Relaxed point defects in Al4AsP3 (Pmn21)

Each is one defect in a periodic cell, named by the atoms that it adds and removes. Nearby atoms may have rearranged, and its site needn't be the most stable one. Unless it was free, the lattice is the bulk crystal's, which may come from another functional.

One interstitial P atom (Al32As8P25, charge -3), relaxed in r2SCAN:
65
Lattice="7.8043 6.7539 -6.4096 7.8043 -6.7539 -6.4096 -7.8043 6.7539 -6.4096" pbc="T T T"
As 7.803 5.739 -16.849
Al 5.77 4.61 -16.033
Al 9.837 4.611 -16.032
P 1.95 4.475 -13.65
As 3.864 1.155 -13.623
P 7.803 1.215 -13.583
As 11.741 1.153 -13.625
P 5.841 4.534 -13.639
P 9.764 4.535 -13.639
As 3.839 7.851 -13.575
P 1.959 11.256 -13.637
Al 7.803 5.686 -12.932
Al 5.868 2.295 -12.802
Al 9.738 2.295 -12.801
Al 3.863 5.551 -12.782
Al 1.866 9.037 -12.783
Al -0.001 5.529 -12.673
Al 1.805 2.31 -12.607
P -0.002 3.407 -11.127
P 4.018 -1.207 -10.474
As 7.803 -1.151 -10.456
P 11.588 -1.209 -10.474
As 7.804 5.59 -10.461
P 5.925 2.262 -10.421
P 9.682 2.262 -10.42
P 3.817 5.559 -10.41
P -2 9.159 -10.407
P 1.999 9.16 -10.407
P -2.309 2.026 -10.297
P 2.306 2.026 -10.298
As 0 6.109 -10.274
Al -0.001 1.4 -9.773
Al -1.796 4.358 -9.773
Al 1.796 4.357 -9.773
Al 3.857 7.839 -9.674
Al 5.847 -2.372 -9.609
Al 9.76 -2.372 -9.609
Al 4.168 0.965 -9.606
Al 11.439 0.964 -9.606
Al 7.803 1.165 -9.572
Al 5.773 4.472 -9.611
Al 9.835 4.473 -9.61
Al 0 8.302 -9.515
P 7.802 -5.632 -7.257
P -0.001 1.173 -7.323
P -1.917 4.476 -7.318
P 1.916 4.475 -7.318
P 5.852 -2.281 -7.241
As 3.964 1.098 -7.164
P 7.803 1.085 -7.193
P 5.844 4.504 -7.227
Al -1.91 2.267 -6.454
Al 1.908 2.267 -6.454
Al -3.846 5.581 -6.461
Al -0.001 5.642 -6.54
Al 3.843 5.581 -6.46
Al 7.803 5.657 -6.49
Al 3.94 -1.204 -6.373
Al 5.937 2.284 -6.374
Al 5.993 -4.446 -6.198
P -1.951 2.171 -4.055
P 1.949 2.171 -4.054
P 3.986 -1.194 -4.001
Al 3.946 1.085 -3.262
Al -0.001 1.117 -3.21

One interstitial P atom (Al32As8P25, charge +2, atomic moments summing to 0.5 μB), loosely relaxed in r2SCAN:
65
Lattice="7.8043 6.7539 -6.4096 7.8043 -6.7539 -6.4096 -7.8043 6.7539 -6.4096" pbc="T T T"
As 7.735 5.597 -16.855
Al 5.663 4.392 -15.942
Al 9.79 4.369 -15.949
As 3.927 1.137 -13.652
P 7.814 1.14 -13.637
As 11.702 1.118 -13.638
P 1.946 4.525 -13.648
P 5.849 4.501 -13.608
P 9.749 4.497 -13.608
As 3.905 7.876 -13.638
P 1.947 11.241 -13.635
Al 1.916 2.296 -12.894
Al 7.801 5.642 -12.879
Al 5.916 2.271 -12.82
Al 9.717 2.26 -12.801
Al 3.892 5.583 -12.813
Al 1.914 9.018 -12.821
P 1.986 0.031 -11.003
P 3.917 -1.139 -10.454
P 1.955 2.256 -10.452
As 7.802 -1.106 -10.439
P 11.694 -1.138 -10.435
P -1.988 2.265 -10.443
P 5.902 2.275 -10.442
P 9.765 2.256 -10.427
As -0.017 5.618 -10.445
P 3.918 5.598 -10.438
As 7.807 5.639 -10.429
P -1.94 8.992 -10.436
P 1.956 8.964 -10.441
Al 11.691 1.11 -9.674
Al 3.908 7.847 -9.674
Al 5.921 -2.338 -9.554
Al 9.787 -2.27 -9.612
Al 4.035 1.172 -9.592
Al 7.832 1.188 -9.593
Al -2.002 4.478 -9.603
Al 5.825 4.488 -9.603
Al 9.794 4.476 -9.613
Al 0 7.918 -9.595
Al -0.103 1.225 -9.537
Al 1.993 4.608 -9.548
P 7.794 -5.6 -7.232
P 5.859 -2.253 -7.207
P 0.001 1.143 -7.198
As 3.902 1.119 -7.185
P 7.805 1.149 -7.224
P -1.932 4.491 -7.234
P 1.948 4.505 -7.204
P 5.84 4.493 -7.233
Al 7.791 5.639 -6.551
Al 7.809 -1.098 -6.489
Al -3.887 5.571 -6.479
Al -0.007 5.649 -6.484
Al 5.882 -4.484 -6.411
Al 3.904 -1.193 -6.389
Al -1.923 2.28 -6.405
Al 1.906 2.286 -6.393
Al 5.911 2.284 -6.405
Al 3.909 5.576 -6.402
P 3.899 -1.148 -4.017
P -1.966 2.242 -4.027
P 1.956 2.264 -4.02
Al 3.897 1.104 -3.292
Al 0.007 1.186 -3.205

One interstitial P atom (Al32As8P25, charge -2, atomic moments summing to 0.5 μB), loosely relaxed in r2SCAN:
65
Lattice="7.8043 6.7539 -6.4096 7.8043 -6.7539 -6.4096 -7.8043 6.7539 -6.4096" pbc="T T T"
As 7.803 5.707 -16.854
Al 5.774 4.589 -16.025
Al 9.833 4.589 -16.025
As 3.888 1.138 -13.637
As 11.718 1.137 -13.638
P 7.803 1.2 -13.6
P 1.946 4.464 -13.631
P 5.842 4.529 -13.637
P 9.764 4.529 -13.637
As 3.851 7.853 -13.595
P 1.959 11.255 -13.638
Al 7.803 5.676 -12.925
Al 5.879 2.293 -12.808
Al 9.727 2.293 -12.808
Al 3.869 5.553 -12.784
Al 1.877 9.036 -12.794
Al 1.855 2.263 -12.683
Al -0.001 5.54 -12.724
P -0.001 3.25 -11.033
P 3.993 -1.176 -10.456
P 11.614 -1.177 -10.457
As 7.803 5.614 -10.459
As 7.803 -1.135 -10.443
P 5.936 2.278 -10.429
P 9.671 2.279 -10.429
P 3.834 5.576 -10.41
P -1.999 9.138 -10.418
P 1.997 9.138 -10.417
P -2.283 2.09 -10.341
P 2.281 2.092 -10.341
As 0 6.031 -10.314
Al -0.001 1.321 -9.725
Al -1.838 4.398 -9.703
Al 1.837 4.398 -9.703
Al 3.869 7.849 -9.683
Al 5.843 -2.344 -9.601
Al 9.764 -2.344 -9.601
Al 4.158 1.021 -9.626
Al 11.448 1.021 -9.626
Al 7.803 1.174 -9.57
Al 5.786 4.486 -9.61
Al 9.821 4.487 -9.61
Al -0.001 8.253 -9.543
P 7.803 -5.642 -7.259
P -0.001 1.166 -7.305
P -1.922 4.478 -7.284
P 1.92 4.477 -7.283
P 5.855 -2.292 -7.222
As 3.951 1.1 -7.185
P 7.804 1.093 -7.193
P 5.843 4.501 -7.229
Al -0.001 5.646 -6.518
Al 7.803 5.644 -6.495
Al 3.934 -1.201 -6.374
Al -1.912 2.265 -6.444
Al 1.909 2.265 -6.444
Al 5.925 2.282 -6.385
Al -3.858 5.576 -6.442
Al 3.856 5.576 -6.442
Al 5.947 -4.492 -6.273
P 3.969 -1.178 -4.001
P -1.955 2.2 -4.048
P 1.952 2.2 -4.048
Al 3.933 1.096 -3.274
Al -0.001 1.141 -3.214

One interstitial As atom (Al32As9P24, charge +1), loosely relaxed in r2SCAN:
65
Lattice="7.8043 6.7539 -6.4096 7.8043 -6.7539 -6.4096 -7.8043 6.7539 -6.4096" pbc="T T T"
As 7.793 5.626 -16.85
Al 5.791 4.507 -16.092
Al 9.724 4.391 -15.981
P 7.919 1.049 -13.729
P 5.871 4.6 -13.735
As 11.716 1.117 -13.636
P 1.936 4.477 -13.624
P 9.729 4.478 -13.599
As 3.888 7.831 -13.602
P 1.932 11.242 -13.63
As 3.935 1.09 -13.469
Al 6.203 2.411 -13.06
Al 7.809 5.67 -12.873
Al 1.812 2.278 -12.77
Al 9.738 2.255 -12.786
Al 3.89 5.51 -12.776
Al 1.909 9.015 -12.817
As 4.349 2.451 -11.231
P 6.594 2.641 -10.734
P 11.681 -1.126 -10.453
P -1.949 9.014 -10.451
P 3.828 -1.272 -10.397
As 7.764 -1.156 -10.422
P -2.057 2.26 -10.414
P 1.632 2.252 -10.381
P 9.791 2.263 -10.41
As -0.025 5.599 -10.439
P 3.896 5.571 -10.401
As 7.889 5.787 -10.425
P 1.945 8.964 -10.449
Al 3.896 7.849 -9.668
Al 0.009 7.893 -9.681
Al 9.799 -2.249 -9.595
Al 3.442 0.89 -9.626
Al 7.91 1.103 -9.568
Al 11.683 1.098 -9.646
Al -2.009 4.466 -9.58
Al 1.946 4.462 -9.568
Al 9.792 4.494 -9.593
Al 5.934 4.648 -9.608
Al 5.779 -2.293 -9.55
Al -0.215 1.137 -9.537
P 7.769 -5.621 -7.221
P 5.833 -2.263 -7.184
As 3.875 1.103 -7.24
P 7.797 1.122 -7.213
P -0.019 1.16 -7.184
P -1.961 4.463 -7.203
P 1.941 4.484 -7.2
P 5.854 4.492 -7.241
Al 7.792 -1.137 -6.473
Al -0.019 5.594 -6.465
Al 7.797 5.635 -6.48
Al 5.875 -4.489 -6.376
Al 3.881 -1.192 -6.362
Al -1.938 2.251 -6.365
Al 1.906 2.277 -6.376
Al 5.883 2.267 -6.445
Al -3.912 5.48 -6.351
Al 3.891 5.575 -6.416
P 3.903 -1.115 -3.965
P -1.973 2.262 -3.994
P 1.982 2.304 -3.988
Al 3.92 1.158 -3.277
Al 0.015 1.282 -3.172

One interstitial As atom (Al32As9P24, charge +3), loosely relaxed in r2SCAN:
65
Lattice="7.8043 6.7539 -6.4096 7.8043 -6.7539 -6.4096 -7.8043 6.7539 -6.4096" pbc="T T T"
As 7.797 5.608 -16.856
Al 5.823 4.453 -16.031
Al 9.796 4.544 -15.996
P 5.967 4.42 -13.661
P 1.947 11.365 -13.673
As 3.908 1.146 -13.618
P 7.816 1.104 -13.595
As 11.693 1.077 -13.59
P 1.953 4.507 -13.581
P 9.755 4.465 -13.635
As 3.905 7.864 -13.606
Al 4.074 5.458 -12.898
Al 7.838 5.64 -12.885
Al 1.906 9.209 -12.892
Al 1.91 2.244 -12.756
Al 5.914 2.225 -12.78
Al 9.712 2.254 -12.792
As 1.989 6.735 -11.757
P 3.856 5.615 -10.455
P 3.909 -1.17 -10.439
P 11.71 -1.173 -10.404
As 7.793 -1.137 -10.405
P -1.958 2.218 -10.391
P 1.953 2.201 -10.397
P 5.841 2.22 -10.401
P 9.755 2.254 -10.411
As 0 5.609 -10.422
As 7.792 5.646 -10.436
P 1.945 8.935 -10.449
P -1.978 8.994 -10.422
Al 3.898 1.071 -9.651
Al 11.675 1.076 -9.707
Al 5.805 -2.293 -9.611
Al 9.789 -2.276 -9.61
Al -0.001 1.146 -9.572
Al 7.822 1.161 -9.611
Al -2.103 4.402 -9.561
Al 5.899 4.411 -9.575
Al 9.786 4.486 -9.633
Al 3.984 7.89 -9.599
Al 1.985 4.368 -9.518
Al -0.079 7.949 -9.532
P 7.794 -5.581 -7.201
P 5.766 -2.327 -7.24
P 0.005 1.127 -7.207
As 3.902 1.1 -7.208
P 7.822 1.126 -7.185
P -1.955 4.484 -7.211
P 1.946 4.468 -7.173
P 5.859 4.487 -7.217
Al 7.65 -1.206 -6.545
Al 0.004 5.612 -6.453
Al 7.783 5.682 -6.48
Al 5.871 -4.521 -6.367
Al 3.877 -1.192 -6.394
Al 1.914 2.248 -6.365
Al -1.871 2.27 -6.359
Al 5.871 2.264 -6.373
Al 3.896 5.531 -6.374
Al -3.886 5.607 -6.397
P 3.896 -1.143 -4.022
P -1.928 2.248 -4.002
P 1.958 2.248 -3.983
Al 3.892 1.104 -3.247
Al 0.015 1.185 -3.164

One interstitial As atom (Al32As9P24, charge -1), loosely relaxed in r2SCAN:
65
Lattice="7.8043 6.7539 -6.4096 7.8043 -6.7539 -6.4096 -7.8043 6.7539 -6.4096" pbc="T T T"
As 7.756 5.65 -16.858
Al 5.783 4.47 -16.046
Al 9.704 4.456 -16.001
As 3.897 1.089 -13.69
P 7.79 1.105 -13.698
P 5.835 4.52 -13.682
As 11.676 1.15 -13.632
P 1.955 4.484 -13.614
P 9.693 4.479 -13.615
As 3.884 7.862 -13.618
P 1.911 11.245 -13.644
Al 5.907 2.295 -12.85
Al 1.93 2.254 -12.78
Al 9.649 2.257 -12.779
Al 3.904 5.552 -12.756
Al 7.76 5.644 -12.848
Al 1.888 9.031 -12.818
As 4.561 2.695 -10.735
P 6.947 2.714 -10.741
P 11.698 -1.126 -10.452
P -1.983 8.992 -10.466
P 3.83 -1.224 -10.435
As 7.798 -1.147 -10.439
P -1.996 2.278 -10.433
P 1.73 2.255 -10.406
P 9.88 2.265 -10.413
As -0.008 5.605 -10.429
P 3.885 5.775 -10.393
As 7.811 5.81 -10.399
P 1.877 9.035 -10.446
Al 11.755 1.108 -9.659
Al 3.854 7.986 -9.674
Al 9.817 -2.26 -9.592
Al 5.786 -2.243 -9.591
Al 3.564 0.939 -9.585
Al 7.994 1.101 -9.553
Al -0.142 1.176 -9.566
Al -2.011 4.481 -9.595
Al 2.035 4.481 -9.62
Al 9.739 4.495 -9.617
Al 5.816 4.566 -9.63
Al -0.03 7.904 -9.646
P 5.836 4.486 -7.255
P 7.789 -5.586 -7.219
P 5.834 -2.253 -7.219
P -0.041 1.148 -7.2
As 3.848 1.068 -7.183
P 7.792 1.111 -7.207
P -1.972 4.488 -7.216
P 1.942 4.488 -7.237
Al 7.799 -1.144 -6.463
Al -0.012 5.634 -6.503
Al 7.775 5.653 -6.505
Al 5.874 -4.478 -6.4
Al 3.857 -1.235 -6.379
Al -1.944 2.279 -6.379
Al 1.877 2.281 -6.393
Al 5.864 2.263 -6.444
Al -3.938 5.564 -6.421
Al 3.887 5.582 -6.431
P 3.878 -1.166 -4.015
P -1.977 2.319 -4.004
P 1.973 2.308 -4.022
Al 3.872 1.085 -3.308
Al 0.005 1.313 -3.178

One interstitial As atom (Al32As9P24, charge -3), relaxed in r2SCAN:
65
Lattice="7.8043 6.7539 -6.4096 7.8043 -6.7539 -6.4096 -7.8043 6.7539 -6.4096" pbc="T T T"
As 7.803 5.723 -16.832
Al 5.765 4.612 -16.014
Al 9.841 4.614 -16.014
As 3.883 1.142 -13.618
As 11.72 1.14 -13.619
P 7.804 1.22 -13.566
P 1.947 4.469 -13.63
P 5.839 4.533 -13.622
P 9.765 4.535 -13.622
As 3.832 7.848 -13.556
P 1.961 11.259 -13.62
Al 7.802 5.676 -12.908
Al 5.873 2.297 -12.783
Al 9.734 2.299 -12.783
Al 3.858 5.546 -12.768
Al 1.867 9.043 -12.765
Al 0 5.578 -12.671
Al 1.853 2.277 -12.614
As -0.004 3.416 -11.111
P 4.023 -1.21 -10.454
P 11.582 -1.213 -10.456
As 7.803 -1.152 -10.441
P 5.926 2.261 -10.405
P 9.68 2.261 -10.405
P 3.828 5.561 -10.393
As 7.804 5.583 -10.441
P -2.002 9.165 -10.392
P 2.001 9.167 -10.392
P -2.321 2.012 -10.277
P 2.315 2.014 -10.278
As 0.001 6.136 -10.249
Al -0.002 1.357 -9.723
Al -1.838 4.372 -9.719
Al 1.835 4.372 -9.719
Al 3.853 7.838 -9.666
Al 5.848 -2.375 -9.59
Al 9.757 -2.375 -9.59
Al 4.176 0.959 -9.589
Al 11.427 0.956 -9.587
Al 7.803 1.164 -9.565
Al 5.776 4.469 -9.593
Al 9.831 4.468 -9.593
Al 0 8.326 -9.495
P 0 1.162 -7.289
P -1.921 4.468 -7.287
P 1.916 4.469 -7.286
P 7.802 -5.634 -7.235
P 5.856 -2.286 -7.221
P 7.801 1.105 -7.185
P 5.842 4.508 -7.21
As 3.969 1.093 -7.148
Al -0.003 5.646 -6.527
Al 7.804 5.656 -6.475
Al 3.944 -1.209 -6.359
Al -1.915 2.256 -6.433
Al 1.913 2.257 -6.432
Al 5.932 2.291 -6.355
Al -3.846 5.576 -6.434
Al 3.842 5.574 -6.435
Al 5.945 -4.479 -6.204
P 3.975 -1.192 -3.984
P -1.951 2.167 -4.034
P 1.947 2.166 -4.033
Al 3.949 1.086 -3.256
Al -0.002 1.108 -3.188

One interstitial As atom (Al32As9P24, charge +2, atomic moments summing to 0.5 μB), loosely relaxed in r2SCAN:
65
Lattice="7.8043 6.7539 -6.4096 7.8043 -6.7539 -6.4096 -7.8043 6.7539 -6.4096" pbc="T T T"
As 7.797 5.617 -16.848
Al 5.819 4.456 -16.02
Al 9.796 4.565 -15.989
P 5.917 4.454 -13.65
P 1.952 11.314 -13.657
As 3.898 1.129 -13.629
P 7.807 1.117 -13.586
As 11.702 1.09 -13.594
P 1.95 4.504 -13.59
P 9.755 4.472 -13.633
As 3.897 7.861 -13.605
Al 7.822 5.632 -12.881
Al 1.848 9.113 -12.924
Al 1.903 2.258 -12.781
Al 5.888 2.251 -12.799
Al 9.719 2.259 -12.794
Al 4.011 5.495 -12.821
As 1.896 6.8 -11.559
P 3.918 -1.174 -10.44
As 7.809 -1.151 -10.418
P 11.712 -1.172 -10.406
P -1.953 2.219 -10.405
P 1.954 2.206 -10.412
P 5.833 2.221 -10.434
P 9.757 2.246 -10.418
P 3.988 5.542 -10.389
As -0.005 5.593 -10.406
As 7.827 5.627 -10.431
P -1.976 8.993 -10.432
P 1.954 8.958 -10.429
Al 3.902 1.077 -9.668
Al 11.683 1.076 -9.686
Al 7.789 1.165 -9.66
Al 5.817 -2.3 -9.606
Al 9.801 -2.288 -9.595
Al 0.003 1.157 -9.573
Al -2.112 4.394 -9.556
Al 5.924 4.4 -9.551
Al 9.803 4.475 -9.622
Al 3.999 7.83 -9.61
Al 2.05 4.385 -9.537
Al -0.083 7.954 -9.518
P 7.732 1.169 -7.286
P 7.798 -5.6 -7.208
P 5.808 -2.301 -7.232
P -0.008 1.127 -7.206
As 3.879 1.102 -7.22
P -1.947 4.486 -7.211
P 1.957 4.471 -7.185
P 5.868 4.493 -7.192
Al 7.707 -1.117 -6.58
Al 0.014 5.612 -6.462
Al 7.802 5.662 -6.477
Al 5.887 -4.505 -6.38
Al 3.893 -1.193 -6.405
Al 1.9 2.249 -6.372
Al -1.899 2.264 -6.373
Al 5.849 2.273 -6.399
Al 3.906 5.543 -6.376
Al -3.893 5.588 -6.401
P 3.905 -1.148 -4.029
P -1.929 2.24 -4.006
P 1.955 2.242 -3.993
Al 3.891 1.099 -3.257
Al 0.016 1.168 -3.173

One interstitial As atom (Al32As9P24, charge -2, atomic moments summing to 0.5 μB), relaxed in r2SCAN:
65
Lattice="7.8043 6.7539 -6.4096 7.8043 -6.7539 -6.4096 -7.8043 6.7539 -6.4096" pbc="T T T"
As 7.805 5.705 -16.817
Al 5.78 4.575 -16.008
Al 9.834 4.585 -16.008
As 3.882 1.145 -13.615
As 11.71 1.135 -13.621
P 7.802 1.202 -13.58
P 1.941 4.491 -13.627
P 5.842 4.528 -13.62
P 9.762 4.529 -13.619
As 3.844 7.854 -13.573
P 1.955 11.269 -13.618
Al 7.802 5.666 -12.892
Al 5.872 2.296 -12.79
Al 9.73 2.296 -12.787
Al 3.868 5.555 -12.774
Al -0.005 5.652 -12.775
Al 1.879 9.052 -12.776
Al 1.867 2.303 -12.643
As -0.039 3.532 -11.021
P 4.005 -1.221 -10.452
P 11.602 -1.244 -10.453
As 7.803 -1.152 -10.44
P 5.908 2.257 -10.414
P 9.71 2.251 -10.411
P 3.848 5.562 -10.399
As 7.806 5.59 -10.426
P -1.988 9.122 -10.396
P 2.007 9.138 -10.4
P -2.267 1.997 -10.304
P 2.262 2.02 -10.302
As 0.015 6.084 -10.332
Al 0.003 1.324 -9.653
Al -1.914 4.359 -9.681
Al 1.9 4.363 -9.677
Al 3.866 7.833 -9.664
Al 5.844 -2.369 -9.593
Al 9.757 -2.377 -9.59
Al 11.468 0.926 -9.607
Al 4.143 0.951 -9.608
Al 7.806 1.172 -9.594
Al 5.79 4.466 -9.59
Al 9.822 4.463 -9.589
Al 0.018 8.285 -9.504
P -0.002 1.158 -7.252
P -1.927 4.474 -7.274
P 1.919 4.471 -7.27
P 7.797 -5.605 -7.199
P 5.852 -2.268 -7.222
As 3.958 1.105 -7.161
P 7.803 1.15 -7.221
P 5.847 4.515 -7.207
Al -0.003 5.642 -6.518
Al 7.803 5.665 -6.458
Al 3.932 -1.195 -6.366
Al -1.917 2.261 -6.418
Al 1.913 2.259 -6.413
Al 5.925 2.298 -6.364
Al -3.859 5.58 -6.429
Al 3.854 5.572 -6.429
Al 5.908 -4.463 -6.245
P 3.955 -1.189 -3.991
P -1.947 2.171 -4.023
P 1.948 2.165 -4.019
Al 0 1.118 -3.167
Al 3.944 1.081 -3.248

One interstitial Al atom (Al33As8P24, charge +3), loosely relaxed in r2SCAN:
65
Lattice="7.8043 6.7539 -6.4096 7.8043 -6.7539 -6.4096 -7.8043 6.7539 -6.4096" pbc="T T T"
As 7.806 5.605 -16.855
Al 5.824 4.456 -16.032
Al 9.798 4.517 -16.011
P 5.953 4.425 -13.658
P 1.951 11.341 -13.667
As 3.897 1.145 -13.623
P 7.809 1.107 -13.596
As 11.696 1.084 -13.592
P 1.953 4.542 -13.563
P 9.757 4.458 -13.644
As 3.867 7.839 -13.582
Al 4.061 5.464 -12.89
Al 7.838 5.639 -12.888
Al 1.891 9.177 -12.895
Al 5.904 2.225 -12.779
Al 1.907 2.263 -12.763
Al 9.71 2.253 -12.788
Al 1.996 6.717 -11.662
P 3.846 5.619 -10.454
P 1.947 8.891 -10.466
P 3.905 -1.174 -10.439
P 11.714 -1.167 -10.402
As 7.797 -1.135 -10.403
P -1.959 2.217 -10.392
P 1.951 2.211 -10.401
P 5.839 2.227 -10.401
P 9.753 2.249 -10.409
As 0.044 5.636 -10.439
As 7.796 5.64 -10.439
P -1.971 8.993 -10.425
Al 3.896 1.073 -9.654
Al 11.675 1.079 -9.687
Al 5.808 -2.291 -9.612
Al 9.795 -2.268 -9.596
Al 0 1.148 -9.573
Al 7.815 1.165 -9.605
Al -2.069 4.415 -9.585
Al 5.875 4.428 -9.589
Al 9.792 4.481 -9.635
Al 3.984 7.882 -9.599
Al 1.995 4.373 -9.515
Al -0.075 7.951 -9.53
P 7.802 -5.586 -7.207
P 5.786 -2.323 -7.234
P -0.008 1.129 -7.207
As 3.897 1.101 -7.209
P 7.823 1.124 -7.184
P -1.948 4.484 -7.224
P 1.947 4.473 -7.174
P 5.854 4.488 -7.224
Al 7.667 -1.178 -6.564
Al 0.001 5.611 -6.452
Al 7.786 5.673 -6.483
Al 5.88 -4.524 -6.365
Al 3.88 -1.192 -6.397
Al -1.898 2.266 -6.369
Al 1.906 2.251 -6.364
Al 5.872 2.265 -6.382
Al 3.901 5.535 -6.373
Al -3.883 5.601 -6.401
P 3.907 -1.144 -4.025
P -1.936 2.247 -4.006
P 1.954 2.254 -3.979
Al 3.892 1.105 -3.254
Al 0.011 1.181 -3.17

One interstitial Al atom (Al33As8P24, charge +1), loosely relaxed in r2SCAN:
65
Lattice="7.8043 6.7539 -6.4096 7.8043 -6.7539 -6.4096 -7.8043 6.7539 -6.4096" pbc="T T T"
As 7.79 5.614 -16.85
Al 5.803 4.482 -16.02
Al 9.793 4.485 -16.027
As 3.911 1.11 -13.653
P 7.803 1.143 -13.663
As 11.749 1.146 -13.644
P 1.949 4.491 -13.635
P 5.864 4.504 -13.644
P 9.752 4.529 -13.649
As 3.9 7.872 -13.638
P 1.944 11.258 -13.642
Al 7.801 5.656 -12.894
Al 1.918 2.256 -12.844
Al 5.854 2.299 -12.794
Al 9.717 2.343 -12.785
Al 3.905 5.565 -12.826
Al 1.913 9.041 -12.822
P 1.953 2.18 -10.47
P -2.019 9.031 -10.466
P 3.91 -1.166 -10.436
As 7.808 -1.113 -10.418
P 11.698 -1.14 -10.424
P -1.947 2.247 -10.416
P 5.841 2.246 -10.425
P 9.758 2.261 -10.423
As -0.021 5.62 -10.445
P 3.901 5.599 -10.434
As 7.801 5.632 -10.441
P 1.955 9.008 -10.427
Al 3.977 7.9 -9.764
Al 3.908 1.079 -9.696
Al 11.704 1.112 -9.686
Al 1.986 4.38 -9.687
Al -0.083 7.982 -9.692
Al 5.817 -2.275 -9.61
Al 9.795 -2.283 -9.607
Al -0.005 1.154 -9.612
Al 7.804 1.192 -9.605
Al -2.013 4.47 -9.615
Al 5.818 4.472 -9.622
Al 9.79 4.489 -9.61
Al 1.94 6.759 -8.407
P 7.808 -5.615 -7.237
P 5.852 -2.24 -7.232
P -0.001 1.147 -7.242
As 3.903 1.125 -7.248
P 7.809 1.152 -7.226
P -1.978 4.491 -7.241
P 1.944 4.498 -7.249
P 5.873 4.496 -7.246
Al 7.805 -1.106 -6.506
Al 7.809 5.643 -6.484
Al 5.966 -4.435 -6.369
Al 3.903 -1.169 -6.404
Al 1.91 2.23 -6.383
Al -1.906 2.273 -6.427
Al 5.887 2.278 -6.43
Al 3.953 5.545 -6.375
Al -3.917 5.568 -6.402
Al -0.067 5.609 -6.443
P -1.9 2.275 -4.052
P 3.894 -1.149 -4.029
P 1.952 2.249 -4.016
Al 3.883 1.096 -3.284
Al 0.013 1.173 -3.202

One interstitial Al atom (Al33As8P24, charge +2, atomic moments summing to 0.4 μB), loosely relaxed in r2SCAN:
65
Lattice="7.8043 6.7539 -6.4096 7.8043 -6.7539 -6.4096 -7.8043 6.7539 -6.4096" pbc="T T T"
As 7.795 5.606 -16.851
Al 5.802 4.494 -16.014
Al 9.794 4.484 -16.015
As 3.911 1.103 -13.659
P 7.834 1.128 -13.671
As 11.707 1.124 -13.652
P 1.951 4.489 -13.635
P 5.867 4.504 -13.636
P 9.753 4.528 -13.642
As 3.902 7.87 -13.633
P 1.945 11.248 -13.63
Al 1.916 2.257 -12.853
Al 7.806 5.66 -12.889
Al 5.845 2.301 -12.807
Al 9.716 2.358 -12.759
Al 3.899 5.566 -12.827
Al 1.911 9.025 -12.822
P 1.953 2.164 -10.478
P -2.031 9.045 -10.469
P 3.908 -1.173 -10.436
As 7.811 -1.108 -10.41
P 11.699 -1.133 -10.417
P -1.952 2.248 -10.435
P 5.847 2.246 -10.44
P 9.759 2.262 -10.41
As 0.002 5.631 -10.423
P 3.892 5.604 -10.421
As 7.805 5.633 -10.441
P 1.952 8.99 -10.41
Al 3.998 7.909 -9.782
Al 3.914 1.073 -9.702
Al 11.704 1.118 -9.681
Al 1.995 4.346 -9.706
Al -0.112 8.002 -9.709
Al 5.819 -2.264 -9.603
Al 9.798 -2.279 -9.605
Al -0.012 1.146 -9.621
Al 7.804 1.197 -9.602
Al -2.012 4.47 -9.61
Al 5.825 4.472 -9.619
Al 9.793 4.488 -9.6
Al 1.925 6.753 -8.396
As 3.902 1.13 -7.254
P 1.947 4.541 -7.261
P 7.803 -5.622 -7.246
P 5.853 -2.24 -7.223
P 7.803 1.148 -7.223
P -0.002 1.153 -7.249
P -1.976 4.487 -7.24
P 5.872 4.494 -7.247
Al 7.817 -1.105 -6.503
Al 7.81 5.637 -6.483
Al 5.967 -4.435 -6.386
Al 3.901 -1.166 -6.398
Al 1.909 2.227 -6.401
Al -1.908 2.272 -6.427
Al 5.887 2.279 -6.434
Al 3.968 5.539 -6.358
Al -3.916 5.561 -6.4
Al -0.082 5.604 -6.423
P -1.895 2.286 -4.051
P 3.898 -1.147 -4.028
P 1.951 2.262 -4.034
Al 3.877 1.097 -3.29
Al 0.016 1.173 -3.21
